Relaxed structures: amorphous Hf54Zr27Y10Si9 oxide

A learned potential made each cell by melting and quenching, and DFT then relaxed it at 0 K.

A cell of the glass, with its volume free (Hf18O66Si3Y4Zr9), relaxed in r2SCAN+rVV10:
100
Lattice="10.7427 0 0 0 10.7427 0 0 0 10.7427" pbc="T T T"
O 7.429 3.386 0.036
O 0.386 6.364 0.321
Zr 7.909 8.041 0.312
O 5.858 8.566 0.267
Zr 0.212 10.623 0.359
O 9.801 4.05 0.466
O 9.782 8.947 0.505
O 4.508 2.889 0.684
O 1.704 3.654 0.807
O 7.042 0.711 0.877
Hf 4.206 7.31 0.905
O 9.615 1.359 1.079
O 4.155 0.545 1.449
O 1.413 1.2 1.578
O 2.858 6 1.607
O 1.335 9.34 1.595
Hf 5.761 10.038 1.623
Hf 0.15 7.684 1.707
Zr 8.207 4.752 1.757
O 6.063 4.55 1.883
Hf 0.194 3.046 1.995
O 8.922 6.808 1.956
O 7.624 9.087 2.101
O 3.994 8.977 2.462
Y 5.31 2.273 2.551
Hf 2.631 10.639 2.649
Zr 8.369 0.857 2.723
O 5.401 6.958 2.671
O 7.634 2.737 2.988
O 9.681 4.219 3.091
Si 2.295 5.611 3.071
O 6.363 0.427 3.288
O 1.644 4.123 3.308
O 1.162 6.77 3.358
O 10.122 8.615 3.445
O 10.207 1.715 3.59
Hf 5.582 5.248 3.826
O 7.658 5.508 3.826
Hf 8.342 7.685 3.759
O 3.233 1.312 3.965
O 4.773 3.494 4.185
O 3.49 5.799 4.155
Zr 4.657 8.064 4.329
O 1.492 10.084 4.359
O 6.744 8.611 4.547
O 8.657 10.601 4.463
Hf 8.367 3.699 4.806
O 4.697 9.991 4.8
Hf 0.78 8.12 4.948
Y 2.742 3.167 4.985
Hf 10.581 0.447 5.164
O 9.492 7.084 5.345
Hf 6.665 10.551 5.263
O 5.618 6.561 5.413
O 2.913 8.248 5.485
O 7.348 1.88 5.62
O 6.788 4.315 6.028
Y 3.11 10.646 6.037
O 1.375 1.581 6.067
O 9.83 3.97 6.091
O 10.633 9.424 6.243
O 1.175 6.778 6.461
O 5.385 0.41 6.852
O 9.817 0.988 6.949
O 4.249 2.838 6.949
O 7.572 9.737 6.928
O 1.931 3.949 7.036
Zr 6.291 2.416 7.229
Hf 6.118 5.974 7.246
Zr 10.031 6.405 7.179
O 4.106 5.43 7.295
Hf 0.064 2.75 7.502
Zr 2.933 7.215 7.493
Si 3.39 4.011 7.741
O 5.286 7.908 7.788
O 8.045 6.046 7.872
O 2.7 9.27 7.9
Hf 9.335 9.793 7.876
O 10.001 7.971 8.33
Hf 6.051 9.766 8.403
O 8.814 2.789 8.553
O 6.327 4.198 8.588
O 10.359 4.875 8.572
O 6.786 1.098 8.808
O 2.124 6.218 8.913
O 0.991 2.661 9.239
O 3.53 3.814 9.331
Hf 8.456 4.618 9.333
O 7.756 9.206 9.366
Si 3.032 9.7 9.447
O 4.409 10.551 9.403
O 9.719 0.257 9.483
O 1.845 10.727 9.879
Hf 8.214 1.554 10.121
Zr 1.126 4.863 10.05
O 4.893 6.11 10.3
O 3.112 8.419 10.389
Y 2.784 2 10.548
Hf 5.487 4.287 10.539
O 7.695 5.977 10.693

A cell of the glass, with its volume free (Hf18O66Si3Y4Zr9), relaxed in r2SCAN+rVV10:
100
Lattice="10.8305 0 0 0 10.8305 0 0 0 10.8305" pbc="T T T"
O 3.39 4.34 0.04
O 1.011 5.279 0.044
O 5.251 1.589 0.077
O 4.056 6.899 0.294
O 9.529 10.114 0.328
Zr 0.268 0.664 0.357
O 6.596 4.967 0.372
O 9.041 4.612 0.496
Zr 3.286 2.147 0.565
Hf 7.464 9.657 0.797
Y 3.429 9.3 0.884
Zr 0.011 3.709 1.08
O 9.756 1.887 1.202
Hf 2.552 5.976 1.278
Hf 10.708 8.48 1.407
O 5.551 9.803 1.351
O 1.439 2.129 1.471
O 1.824 7.773 1.588
O 0.909 10.18 1.814
O 7.569 0.478 1.987
O 3.515 0.468 2.13
Hf 7.753 4.702 2.123
O 8.666 8.596 2.134
Zr 5.621 1.13 2.184
O 4.311 2.878 2.298
O 7.043 2.926 2.436
O 1.429 4.664 2.503
O 9.711 3.863 2.763
O 3.977 5.685 2.794
O 6.747 6.415 2.863
O 10.384 6.958 2.908
Zr 8.806 1.742 3.176
Hf 1.8 0.548 3.378
Hf 8.447 7.485 3.744
O 10.628 1.086 3.844
Hf 3.578 3.956 3.84
O 3.744 8.273 3.868
Hf 0.077 5.199 3.957
Hf 5.099 6.899 3.988
O 5.761 0.447 4.124
O 2.257 2.404 4.13
O 8.639 5.482 4.084
O 6.647 8.503 4.365
O 1.034 9.749 4.445
O 8.207 10.642 4.554
Si 6.707 10.101 4.817
O 3.253 0.039 4.889
O 8.178 2.62 4.893
O 2.034 4.907 4.971
O 10.565 3.624 5.136
O 4.687 3.012 5.266
O 9.561 8.317 5.283
O 4.488 5.539 5.385
Hf 2.635 9.042 5.402
Y 10.101 10.601 5.614
Zr 1.4 2.864 5.924
Zr 8.686 4.228 5.904
O 1.327 7.393 5.891
Zr 4.677 1.058 6.048
O 10.154 5.896 6.041
Si 10.529 7.426 6.254
O 5.934 10.127 6.261
O 6.948 5.093 6.396
Hf 2.786 5.95 6.65
O 0.217 1.514 6.758
O 3.769 7.821 6.753
O 2.932 1.722 6.903
Hf 5.462 4.044 6.94
O 6.087 2.096 7.213
O 1.555 4.274 7.333
O 1.896 9.812 7.272
O 8.917 0.233 7.537
O 10.518 8.212 7.67
O 9.082 3.611 7.811
O 7.544 8.344 7.881
O 4.017 4.969 8.082
Y 5.285 8.938 8.067
O 4.597 0.273 8.231
Hf 9.839 1.807 8.337
Zr 2.552 0.482 8.566
O 1.988 6.379 8.568
Hf 1.572 8.263 8.722
O 8.331 5.919 8.804
O 6.1 3.824 9.009
Si 7.461 7.224 9.046
Y 9.204 9.483 8.984
O 5.842 6.951 9.084
O 0.266 0.309 9.173
Hf 6.263 1.374 9.171
Hf 1.839 4.274 9.294
O 2.752 2.455 9.382
O 3.26 9.102 9.437
O 8.129 2.064 9.604
Hf 8.037 4.16 9.639
O 6.949 10.388 9.706
O 0.177 2.999 9.815
Hf 5.002 5.405 10.097
O 0.35 8.379 10.266
O 7.966 7.99 10.404
O 2.445 0.342 10.651

A cell of the glass, with its volume free (Hf19O67Si3Y2Zr10), relaxed in r2SCAN+rVV10:
101
Lattice="10.7402 0 0 0 10.7402 0 0 0 10.7402" pbc="T T T"
Hf 2.952 5.727 0.144
O 0.194 1.91 0.229
Zr 7.452 3.153 0.264
Zr 7.778 10.389 0.261
O 0.603 7.311 0.399
O 3.06 1.399 0.482
O 8.872 6.705 0.49
O 5.747 10.049 0.633
Hf 1.28 0.281 0.669
O 9.308 3.904 0.768
O 9.929 9.933 0.815
O 3.524 7.542 0.886
O 5.385 2.247 0.96
Zr 10.627 5.433 1.168
O 6.117 7.257 1.218
O 3.508 4.055 1.272
O 8.309 1.548 1.355
Si 3.856 2.467 1.453
O 2.593 9.782 1.635
O 6.752 4.466 1.711
O 1.853 5.955 2.044
Hf 4.747 8.842 2.014
Hf 10.086 2.43 2.064
Zr 1.781 8.012 2.058
O 8.006 9.151 2.082
Zr 7.88 7.171 2.23
O 0.713 3.779 2.335
O 0.322 0.663 2.503
O 9.537 5.932 2.861
O 3.391 2.168 2.997
Hf 9.631 10.009 2.95
O 0 8.299 3.149
Si 6.398 4.596 3.258
O 4.779 10.527 3.255
Y 2.647 4.34 3.395
O 3.245 7.89 3.524
O 7.042 6.003 3.728
O 6.103 8.341 3.676
O 7.951 0.346 3.802
O 4.905 4.637 3.934
O 9.633 2.691 4.088
O 7.058 3.503 4.267
O 0.948 5.054 4.633
Hf 10.279 6.617 4.597
Hf 6.291 10.163 4.604
Hf 3.67 0.91 4.741
O 2.098 10.161 4.786
O 10.159 10.381 4.864
O 8.632 7.735 5.019
O 5.717 1.461 5.135
Hf 8.065 1.94 5.108
O 1.159 1.757 5.333
Hf 6.616 7.121 5.413
Si 0.817 0.167 5.456
O 3.555 2.91 5.481
Zr 2.815 8.115 5.497
Hf 0.116 3.507 5.596
O 4.508 9.841 5.632
Hf 5.469 3.589 5.774
O 0.657 7.737 5.852
O 4.714 7.281 6.091
O 9.74 5.362 6.201
O 6.815 8.936 6.343
O 8.108 0.366 6.384
O 6.872 5.426 6.497
O 2.503 6.259 6.459
O 9.337 2.77 6.686
Y 9.288 9.228 6.714
O 3.195 0.809 6.885
O 6.952 2.837 6.992
O 0.526 10.409 6.983
O 4.395 4.408 7.287
O 1.194 3.927 7.389
O 2.962 8.749 7.457
Zr 2.974 2.718 7.552
Zr 0.724 6.211 7.578
Hf 5.009 9.383 7.577
Hf 8.316 4.448 7.691
Zr 4.046 6.27 7.877
O 5.996 0.229 8.216
Hf 7.82 1.212 8.172
O 10.213 7.788 8.244
Hf 2.066 10.437 8.305
O 5.589 7.67 8.53
O 1.524 1.703 8.738
O 10.035 5.046 8.692
O 4.274 2.438 8.977
O 2.284 6.299 8.979
O 8.896 10.491 9.036
O 8.757 2.825 9.154
O 3.834 10.149 9.271
Zr 0.162 3.208 9.377
O 7.298 4.964 9.451
O 4.697 5.743 9.89
O 0.987 9.756 9.854
Hf 4.907 0.908 10.036
O 7.795 8.513 10.037
O 6.938 1.367 10.053
Hf 6.561 6.756 10.059
Hf 9.929 8.385 10.134
O 1.209 4.51 10.486

A cell of the glass, with its volume free (Hf18O66Si3Y4Zr9), relaxed in r2SCAN+rVV10:
100
Lattice="10.7689 0 0 0 10.7689 0 0 0 10.7689" pbc="T T T"
O 3.735 3.184 0.331
Zr 8.631 7.549 0.352
O 1.946 8.35 0.467
Y 5.669 1.832 0.795
O 6.941 3.701 0.857
Y 9.432 0.498 1.035
Hf 3.119 5.111 1.115
O 3.695 0.689 1.235
O 1.332 3.935 1.197
O 4.863 6.026 1.162
O 9.385 3.979 1.361
O 7.537 6.158 1.408
O 10.247 6.793 1.52
O 4.736 9.197 1.51
O 0.809 0.946 1.638
Zr 2.389 2.176 1.676
O 7.995 8.753 1.933
Si 8.003 3.612 2.122
Hf 1.031 8.125 2.204
Zr 0.116 5.042 2.284
Y 6.039 7.603 2.322
O 8.113 1.98 2.439
O 1.883 6.213 2.37
O 10.422 9.648 2.405
O 3.653 3.772 2.704
O 5.634 1.155 2.798
Zr 4.235 10.359 3.044
O 2.236 9.437 3.212
O 2.934 1.271 3.518
O 7.512 4.201 3.536
Hf 0.967 0.299 3.596
O 0.509 2.418 3.709
Hf 8.865 9.016 3.774
O 7.296 10.409 3.968
O 10.581 7.698 4.063
Hf 6.95 1.66 4.217
Si 4.266 4.051 4.17
O 10.05 4.628 4.175
O 4.722 5.612 4.242
O 7.626 7.333 4.157
O 4.925 8.521 4.21
O 10.059 10.612 4.598
O 5.355 2.941 4.713
Si 10.426 3.127 4.871
Hf 8.275 5.639 4.878
O 4.847 0.17 5.147
O 9.052 2.294 5.227
O 3.054 3.556 5.216
O 2.071 6.188 5.188
O 1.833 0.487 5.48
Hf 4.012 7.105 5.474
Hf 3.604 1.584 5.725
Hf 6.299 9.54 5.74
Hf 0.601 7.422 5.852
O 8.291 9.259 5.904
O 7.126 0.908 6.236
O 0.478 3.491 6.221
Zr 9.167 0.38 6.304
O 9.648 6.322 6.308
O 2.508 8.436 6.316
O 7.267 5.012 6.369
O 5.551 7.767 6.593
Zr 2.09 4.721 6.668
O 10.715 9.107 6.811
O 4.038 5.446 6.864
Hf 1.771 10.164 7.142
O 4.859 2.508 7.3
O 0.131 0.852 7.525
Zr 5.785 4.383 7.514
O 3.104 0.807 7.643
O 1.04 6.289 7.67
O 6.059 9.901 7.793
O 7.554 2.877 8.189
O 2.267 3.495 8.271
Hf 9.638 5.982 8.337
O 8.557 10.731 8.276
Hf 6.746 0.978 8.423
O 8.426 7.768 8.595
O 5.858 6.073 8.678
Hf 5.788 8.068 8.661
Hf 9.827 9.219 8.74
Hf 0.635 2.306 8.779
O 10.193 4.021 8.763
O 1.269 9.483 9.017
Hf 3.775 2.427 9.121
O 3.85 8.348 9.128
Zr 1.936 7.379 9.385
O 5.443 3.789 9.492
O 5.005 0.848 9.644
O 10.564 7.232 9.634
O 8.257 5.35 9.76
Zr 8.551 3.236 9.886
O 2.086 1.495 9.984
O 2.627 5.733 10.083
O 10.066 1.893 10.199
O 7.522 1.357 10.37
O 6.57 7.712 10.51
Y 3.198 10.095 10.454
Hf 6.294 5.514 10.616
O 9.425 9.476 10.637

A cell of the glass, with its volume free (Hf19O68Si3Y4Zr9), relaxed in r2SCAN+rVV10:
103
Lattice="10.7839 0 0 0 10.7839 0 0 0 10.7839" pbc="T T T"
O 8.406 0.976 0.014
O 3.222 6.758 0.146
O 0.641 7.248 0.058
O 5.709 10.128 0.28
O 8.576 5.935 0.433
O 5.372 1.819 0.807
O 0.235 2.029 0.971
Hf 0.19 8.996 1.032
O 2.328 3.719 1.054
Hf 4.436 3.449 1.272
Zr 1.78 5.795 1.283
Hf 4.772 6.911 1.449
Y 7.846 8.086 1.402
O 5.81 5.01 1.459
Y 3.908 10.735 1.481
O 8.398 3.486 1.613
O 10.667 4.969 1.606
Si 9.049 4.94 1.661
Hf 9.22 1.6 1.8
O 1.712 9.95 2.054
O 9.788 7.893 2.277
O 3.437 2.013 2.497
O 3.515 5.755 2.493
O 4.173 8.498 2.535
Zr 1.427 2.619 2.672
O 10.073 10.663 2.681
O 1.317 7.111 2.81
O 8.523 5.757 3.014
O 6.147 7.083 3.043
O 7.404 9.332 3.095
O 7.747 1.277 3.351
O 10.292 2.516 3.352
O 5.561 3.187 3.435
O 4.893 0.118 3.525
Hf 6.615 5.161 3.515
O 2.004 4.107 3.768
Hf 10.349 6.826 3.963
Hf 5.675 9.139 4.028
Hf 1.02 10.297 3.958
Si 6.849 2.361 4.132
Zr 3.001 7.234 4.064
O 1.923 1.285 4.315
O 7.834 3.633 4.348
Hf 4.022 1.809 4.542
O 2.577 9.183 4.544
Y 8.689 10.306 4.591
O 10.559 4.943 4.744
O 10.452 8.836 4.684
Hf 9.753 3.158 5.171
O 3.722 5.699 5.151
O 6.511 5.763 5.41
O 1.318 6.816 5.351
O 6.157 1.813 5.48
O 4.528 8.098 5.518
O 6.795 9.883 5.619
O 9.928 1.146 5.702
Zr 1.877 4.702 5.677
O 9.319 7.022 5.866
O 4.119 0.48 6.039
O 3.467 3.12 6.029
O 1.107 10.225 6.159
O 0.661 3.162 6.348
Hf 3.122 9.605 6.542
Hf 0.158 8.201 6.72
O 8.612 3.839 6.754
Hf 8.003 5.884 6.802
Zr 4.857 6.309 6.811
Hf 6.079 0.323 7.069
Hf 0.826 1.284 7.092
O 2.889 5.299 7.574
O 2.051 8.204 7.603
O 9.63 9.385 7.591
O 5.554 4.575 7.698
O 4.813 9.614 7.706
O 6.678 6.989 7.774
O 7.806 1.237 8.022
O 2.294 0.105 8.137
Zr 4.028 3.248 8.089
O 0.117 6.666 8.181
O 2.055 2.654 8.408
O 5.146 1.569 8.507
O 10.332 1.405 8.614
Hf 8.694 2.998 8.576
O 4.315 7.135 8.644
O 8.457 5.292 8.73
O 6.975 10.048 8.917
Zr 2.337 6.707 8.989
Zr 9.147 10.44 9.166
Zr 5.333 8.856 9.475
Y 6.386 5.262 9.725
Si 2.194 10.581 9.726
O 7.127 3.161 9.764
O 10.174 3.717 9.764
Hf 10.179 5.764 9.807
O 1.4 5.056 9.981
Hf 6.483 1.156 10.09
O 4.357 3.97 10.076
O 0.657 10.063 10.061
Hf 1.249 2.924 10.202
O 3.323 9.473 10.16
O 2.502 1.136 10.62
O 6.134 7.355 10.768
O 9.155 9.135 10.774

A cell of the glass, with its volume free (Hf18O65Si4Y2Zr9), relaxed in r2SCAN+rVV10:
98
Lattice="10.8454 0 0 0 10.8454 0 0 0 10.8454" pbc="T T T"
Hf 8.792 2.919 0.119
O 3.94 3.364 0.284
O 6.658 2.644 0.424
O 2.291 0.086 0.552
O 8.42 0.651 0.563
O 10.396 6.325 0.761
Zr 5.083 6.864 0.832
O 7.311 7.091 0.784
Hf 1.374 7.049 1.017
O 8.465 4.804 1.236
Hf 6.578 0.523 1.276
O 4.728 1.263 1.619
O 1.59 4.291 1.738
O 5.659 5.12 1.681
O 3.25 6.557 1.699
O 9.464 2.64 1.962
Hf 5.529 3.197 2.23
Zr 10.367 4.575 2.227
O 0.731 8.496 2.218
Y 1.223 10.676 2.596
Hf 7.452 6.087 2.653
O 5.56 7.51 2.747
O 6.657 9.997 2.768
O 6.798 1.738 2.949
O 1.299 1.8 3.336
O 3.844 3.236 3.276
Zr 2.803 5.03 3.272
O 0.989 6.084 3.317
O 9.326 6.074 3.317
O 7.086 4.189 3.561
O 8.678 8.463 3.567
O 9.012 0.257 3.666
O 3.174 10.81 3.665
Zr 8.65 2.258 3.774
Si 7.971 9.872 3.833
Hf 10.581 7.719 3.895
O 10.119 3.673 4.071
Zr 5.019 10.376 4.247
Si 5.222 7.196 4.332
Hf 2.713 1.89 4.639
O 4.021 6.114 4.588
O 6.697 6.505 4.618
O 0.412 9.491 4.644
O 2.185 4.153 4.995
O 4.794 8.572 5.043
O 7.079 10.033 5.204
O 4.689 0.986 5.494
O 7.899 2.787 5.571
O 5.064 3.71 5.682
Hf 6.868 4.642 5.656
Y 0.088 4.758 5.715
O 10.711 6.929 5.818
O 1.291 0.936 5.929
O 8.668 5.246 6.443
Hf 0.077 10.139 6.515
Hf 3.609 4.975 6.632
O 9.225 0.54 6.744
O 3.047 2.553 6.748
O 9.153 8.885 6.652
O 5.66 5.935 6.783
Hf 5.103 2.231 7.116
O 10.45 3.108 7.183
Hf 9.163 6.982 7.268
Hf 7.612 10.108 7.255
O 6.798 1.031 7.414
Zr 8.524 2.371 7.442
O 1.639 5.103 7.389
Zr 1.295 2.124 7.639
O 6.715 3.498 7.737
O 3.506 6.871 7.746
O 1.052 8.82 7.808
O 5.756 9.224 8.087
O 0.587 0.38 8.283
O 4.298 4.123 8.266
Zr 1.573 6.891 8.439
Hf 5.513 7.067 8.354
O 7.601 7.071 8.602
O 10.254 6.543 8.837
O 5.01 1.899 9.143
O 8.36 9.967 9.147
O 3.486 10.453 9.082
O 9.193 1.638 9.349
Si 4.87 9.668 9.406
O 2.121 2.19 9.565
Hf 5.79 3.793 9.628
O 7.993 4.347 9.676
Hf 1.46 10.078 9.689
O 5.477 5.792 9.925
Si 9.197 0.115 10.066
O 1.988 5.744 10.134
O 4.656 8.199 10.09
O 1.659 8.18 10.254
Zr 8.692 6.143 10.4
Hf 3.782 1.308 10.647
O 5.549 10.574 10.563
Hf 1.866 3.886 10.664
O 10.565 10.369 10.655
O 10.677 3.708 10.755
